Relaxed crystal structures

TcBe2 (P63/mmc), relaxed in PBE:
{"group": "P6_3/mmc", "cell": {"a": 4.359, "c": 7.104}, "sites": [["Tc", "4f", "1/3", "2/3", 0.0619], ["Be", "2a", 0, 0, 0], ["Be", "6h", 0.8311, 0.6622, 0.25]]}

Tc2OsBe3 (P63/mmc), relaxed in r2SCAN:
{"group": "P6_3/mmc", "cell": {"a": 4.64, "c": 7.077}, "sites": [["Tc", "4f", "1/3", "2/3", 0.0771], ["Os", "2a", 0, 0, 0], ["Be", "6h", 0.8239, 0.6478, 0.25]]}

Tc2Be3Zn (P63/mmc), relaxed in r2SCAN:
{"group": "P6_3/mmc", "cell": {"a": 4.503, "c": 7.199}, "sites": [["Tc", "4f", "1/3", "2/3", 0.0638], ["Zn", "2a", 0, 0, 0], ["Be", "6h", 0.8238, 0.6476, 0.25]]}

HfTc3B2 (P6/mmm), relaxed in r2SCAN:
{"group": "P6/mmm", "cell": {"a": 5.375, "c": 3.106}, "sites": [["Hf", "1a", 0, 0, 0], ["Tc", "3g", 0.5, 0, 0.5], ["B", "2c", "1/3", "2/3", 0]]}
